Relaxed structures: F-43m CdS(110) on Pbcn MgTe2O5(110)

3 cells of CdS(110) on 1 of MgTe2O5(110), with [001] along [001]; the film is strained by +3.0% and +1.3% in the plane and −2.1% along its normal. The learned potential PET-MAD placed the film on the substrate, for up to three pairs of terminations. DFT then relaxed up to 6 Å on each side of the interface, with the rest of the substrate held and the rest of the film rigid, and the same atoms of each slab alone.

The interface (33 Cd, 16 Mg, 80 O, 33 S and 32 Te atoms), relaxed in r2SCAN+rVV10:
194
Lattice="5.9394 0 0 0 12.8125 0 0 0 60.48" pbc="T T F"
O 4.38 5.747 7.324
O 4.528 12.153 7.326
O 5.033 2.162 7.36
O 3.872 8.57 7.359
Mg 4.424 3.891 7.924
Mg 4.486 10.297 7.925
Te 5.604 0.608 8.162
Te 3.306 7.014 8.165
O 2.667 3.514 8.727
O 0.304 9.923 8.728
O 5.152 4.279 9.746
O 3.75 10.682 9.744
O 4.622 0.672 9.867
O 4.297 7.09 9.864
Te 0.034 5.898 10.212
Te 2.935 12.303 10.212
Te 2.901 3.342 10.544
Te 0.069 9.751 10.545
O 1.518 1.948 10.766
O 1.449 8.354 10.769
O 1.12 11.24 11.05
O 1.851 4.83 11.052
O 5.618 5.855 12.046
O 3.293 12.257 12.045
Te 0.036 2.204 12.089
Te 2.933 8.611 12.089
O 0.307 0.555 12.908
O 2.661 6.961 12.907
Mg 1.485 5.295 13.028
Mg 1.485 11.702 13.028
O 1.09 3.225 13.283
O 1.88 9.631 13.283
O 4.059 1.948 13.448
O 4.85 8.354 13.448
Mg 4.455 6.284 13.702
Mg 4.455 12.69 13.702
O 3.265 4.608 13.86
O 5.644 11.014 13.86
Te 3.004 2.942 14.629
O 0.295 5.761 14.646
Te 5.905 9.349 14.629
O 2.674 12.167 14.646
O 4.85 0.397 15.722
O 4.059 6.804 15.722
O 4.455 3.219 15.98
O 4.455 9.625 15.98
Te 5.905 1.86 16.216
Te 3.004 8.267 16.216
Te 0.035 5.653 16.478
Te 2.935 12.06 16.478
O 1.485 4.295 16.714
O 1.485 10.701 16.714
O 1.88 0.71 16.971
O 1.09 7.117 16.971
O 5.644 1.753 18.047
O 3.265 8.159 18.047
Te 2.935 4.572 18.064
Te 0.035 10.978 18.064
O 2.674 2.906 18.834
O 0.295 9.312 18.834
Mg 1.485 1.23 18.992
Mg 1.485 7.636 18.992
O 1.88 5.566 19.246
O 1.09 11.972 19.246
O 4.85 4.289 19.411
O 4.059 10.695 19.411
Mg 4.455 2.218 19.665
Mg 4.455 8.625 19.665
O 3.265 0.542 19.823
O 5.644 6.949 19.823
O 0.295 1.695 20.61
Te 5.905 5.283 20.593
O 2.674 8.102 20.61
Te 3.004 11.69 20.593
O 4.059 2.738 21.686
O 4.85 9.145 21.686
O 4.455 5.56 21.943
O 4.455 11.966 21.943
Te 3.004 4.202 22.179
Te 5.905 10.608 22.179
Te 0.035 1.588 22.441
Te 2.935 7.994 22.441
O 1.485 0.23 22.677
O 1.485 6.636 22.677
O 1.09 3.051 22.935
O 1.88 9.457 22.935
Te 2.935 0.506 24.028
O 3.265 4.094 24.011
Te 0.035 6.913 24.028
O 5.644 10.5 24.011
O 0.295 5.247 24.797
O 2.674 11.653 24.797
Mg 1.485 3.571 24.955
Mg 1.485 9.977 24.955
O 1.88 1.501 25.209
O 1.09 7.907 25.209
O 4.85 0.224 25.374
O 4.059 6.63 25.374
Mg 4.425 4.548 25.618
Mg 4.49 10.95 25.61
O 5.621 2.894 25.734
O 3.291 9.29 25.724
Te 5.876 1.257 26.562
O 2.626 3.993 26.635
Te 3.012 7.656 26.55
O 0.375 10.421 26.663
O 4.783 5.034 27.616
O 4.109 11.418 27.57
O 4.354 1.514 27.808
O 4.499 7.92 27.844
Te 3.032 0.076 28.031
Te 5.854 6.518 28.08
Te 2.989 3.958 28.461
Te 5.907 10.353 28.485
O 1.303 2.748 28.81
O 2.121 5.539 28.928
O 1.582 9.128 28.887
O 0.787 11.937 29.031
O 3.333 12.76 29.822
O 5.59 6.412 29.888
Te 2.822 9.096 30.419
Te 0.398 2.713 30.537
Mg 1.324 5.906 30.746
Mg 1.683 12.333 30.775
O 1.468 4.024 31.313
O 2.124 7.595 31.285
O 1.362 1.365 31.37
O 1.987 10.474 31.385
S 4.427 4.641 32.647
S 4.398 0.411 32.719
S 4.697 9.005 32.745
Cd 2.963 2.539 32.844
Cd 3.42 6.888 33.165
Cd 3.334 11.032 33.315
Cd 5.881 0.485 34.74
Cd 5.908 4.635 34.699
S 1.418 2.555 34.85
S 1.481 6.76 34.796
Cd 0.189 8.95 34.854
S 1.426 11.159 34.923
S 4.437 4.686 36.817
S 4.434 8.943 36.809
S 4.418 0.432 36.853
Cd 2.994 2.564 36.852
Cd 3.001 6.798 36.868
Cd 3.038 11.104 36.909
Cd 0.016 0.415 38.872
S 1.437 2.551 38.871
Cd 0.016 4.686 38.872
S 1.437 6.822 38.871
Cd 0.016 8.957 38.872
S 1.437 11.093 38.871
S 4.407 0.416 40.9
Cd 2.985 2.551 40.901
S 4.407 4.686 40.9
Cd 2.985 6.822 40.901
S 4.407 8.957 40.9
Cd 2.985 11.093 40.901
Cd 0.016 0.415 42.929
S 1.437 2.551 42.928
Cd 0.016 4.686 42.929
S 1.437 6.822 42.928
Cd 0.016 8.957 42.929
S 1.437 11.093 42.928
S 4.407 0.416 44.957
Cd 2.985 2.551 44.958
S 4.407 4.686 44.957
Cd 2.985 6.822 44.958
S 4.407 8.957 44.957
Cd 2.985 11.093 44.958
Cd 0.016 0.415 46.986
S 1.437 2.551 46.985
Cd 0.016 4.686 46.986
S 1.437 6.822 46.985
Cd 0.016 8.957 46.986
S 1.437 11.093 46.985
S 4.444 0.429 49.037
Cd 3.026 2.564 48.956
S 4.444 4.7 49.037
Cd 3.026 6.835 48.956
S 4.444 8.97 49.037
Cd 3.026 11.105 48.956
S 1.465 2.576 50.995
S 1.465 6.847 50.995
S 1.465 11.118 50.995
Cd 0.056 0.441 51.133
Cd 0.056 4.712 51.133
Cd 0.056 8.982 51.133
Cd 3.429 2.581 52.553
Cd 3.429 6.852 52.553
Cd 3.429 11.123 52.553
S 4.519 0.444 53.164
S 4.519 4.715 53.164
S 4.519 8.986 53.164

The strained slab of F-43m CdS(110) alone (33 Cd and 33 S atoms), relaxed in r2SCAN+rVV10:
66
Lattice="5.9394 0 0 0 12.8125 0 0 0 33.6" pbc="T T F"
S 4.516 0.435 6.565
S 4.516 4.706 6.565
S 4.516 8.977 6.565
Cd 3.427 2.572 7.176
Cd 3.426 6.843 7.177
Cd 3.427 11.113 7.178
Cd 0.057 0.43 8.597
Cd 0.056 4.703 8.597
Cd 0.056 8.974 8.598
S 1.463 2.567 8.735
S 1.462 6.839 8.735
S 1.465 11.109 8.736
S 4.445 0.42 10.691
S 4.445 4.69 10.691
S 4.444 8.961 10.693
Cd 3.027 2.555 10.772
Cd 3.026 6.826 10.772
Cd 3.027 11.096 10.772
Cd 0.015 0.406 12.743
S 1.437 2.542 12.742
Cd 0.015 4.677 12.743
S 1.437 6.813 12.742
Cd 0.015 8.948 12.743
S 1.437 11.084 12.742
S 4.406 0.406 14.771
Cd 2.985 2.542 14.772
S 4.406 4.677 14.771
Cd 2.985 6.812 14.772
S 4.406 8.948 14.771
Cd 2.985 11.083 14.772
Cd 0.015 0.406 16.8
S 1.437 2.542 16.799
Cd 0.015 4.677 16.8
S 1.437 6.813 16.799
Cd 0.015 8.948 16.8
S 1.437 11.084 16.799
S 4.406 0.406 18.828
Cd 2.985 2.542 18.829
S 4.406 4.677 18.828
Cd 2.985 6.812 18.829
S 4.406 8.948 18.828
Cd 2.985 11.083 18.829
Cd 0.015 0.406 20.857
S 1.437 2.542 20.856
Cd 0.015 4.677 20.857
S 1.437 6.813 20.856
Cd 0.015 8.948 20.857
S 1.437 11.084 20.856
Cd 3.025 2.554 22.827
Cd 3.025 6.825 22.827
Cd 3.025 11.096 22.827
S 4.443 0.419 22.908
S 4.443 4.69 22.908
S 4.443 8.961 22.908
S 1.464 2.567 24.866
S 1.464 6.838 24.866
S 1.464 11.109 24.866
Cd 0.056 0.431 25.004
Cd 0.056 4.702 25.004
Cd 0.056 8.973 25.004
Cd 3.428 2.572 26.424
Cd 3.428 6.842 26.424
Cd 3.428 11.113 26.424
S 4.519 0.435 27.035
S 4.519 4.706 27.035
S 4.519 8.977 27.035
